Relaxed structures from a DFT study of the gas-phase abstraction Ir(MeCp)(chd) + H → Ir(cyclo[C(CH2)CHCHCHCH])(chd) + H2; chd: 1,3-cyclohexadiene

They can include metastable forms and fragments. Learned potentials proposed many of the starting structures.

The reactants' complex (12 C, 16 H and 1 Ir atoms, doublet), relaxed in ωB97X-D3(BJ):
29
pbc="F F F"
Ir 0.028 -0.237 0.274
C 0.955 2.334 2.279
H 1.923 2.466 1.774
H 0.232 3.022 1.817
H 1.077 2.628 3.334
C 0.484 0.912 2.174
C 1.307 -0.257 2.138
H 2.396 -0.266 2.148
C 0.457 -1.408 2.084
H 0.791 -2.444 2.053
C -0.908 -0.969 2.109
H -1.793 -1.602 2.139
C -0.88 0.471 2.137
H -1.752 1.124 2.163
C 1.054 -0.234 -1.567
H 2.135 -0.08 -1.63
C 0.13 0.861 -1.518
H 0.46 1.903 -1.546
C -1.234 0.433 -1.286
H -1.94 1.236 -1.043
C -1.825 -0.7 -2.115
H -2.777 -1.011 -1.658
H -2.068 -0.336 -3.13
C -0.835 -1.874 -2.163
H -0.564 -2.129 -3.204
H -1.284 -2.779 -1.726
C 0.417 -1.519 -1.372
H 1.102 -2.358 -1.202
H 2.91 2.813 -3.461
